Relaxed structures from a DFT study of rutile TiO2; (101) film at +2% biaxial strain

They can include metastable forms, forms that only their symmetry keeps from distorting, and reference structures, such as a clean host or a free molecule. Many lattices were held, and may come from another functional. Learned potentials proposed many of the starting structures, and made any amorphous part.

A crystal, started in the rutile structure (TiO2), relaxed in PBEsol while clamped as a (101) film:
{"group": "Pc", "cell": {"a": 2.933, "b": 4.685, "c": 5.412, "beta": 121.06}, "sites": [["O", "2a", 0.2958, 0.4441, 0.2996], ["O", "2a", 0.6834, 0.0576, 0.6932], ["Ti", "2a", 0.0318, 0.2522, 0.5084]]}

A crystal, started in the rutile structure (16 O and 8 Ti atoms), relaxed in PBEsol while clamped as a (101) film:
24
Lattice="4.6489 4.685 -0.0699 4.6489 -4.6851 -0.0699 -4.5768 0.0001 -5.7861" pbc="T T T"
O 3.809 0.898 -4.487
Ti 2.456 -2.455 -4.443
O 0.977 -0.902 -4.414
O -0.837 0.905 -4.41
Ti 2.337 2.455 -4.446
O 0.982 3.787 -4.417
O 1.469 -3.246 -2.981
O 3.287 -1.439 -2.989
Ti 4.669 0.122 -3.013
O 1.464 1.444 -2.986
O 3.29 3.247 -2.986
Ti 0.086 -0.118 -2.949
O 5.592 -0.902 -1.557
O 3.773 -3.778 -1.55
Ti 2.482 -2.313 -1.525
O 0.944 -0.903 -1.479
O 3.776 0.906 -1.55
Ti 2.239 2.314 -1.518
Ti 9.205 -0.064 -0.162
O 3.248 -1.439 -0.05
Ti 4.778 0.062 -0.094
O 1.432 1.444 -0.054
O 6.082 1.438 -0.119
O 3.25 3.243 -0.057
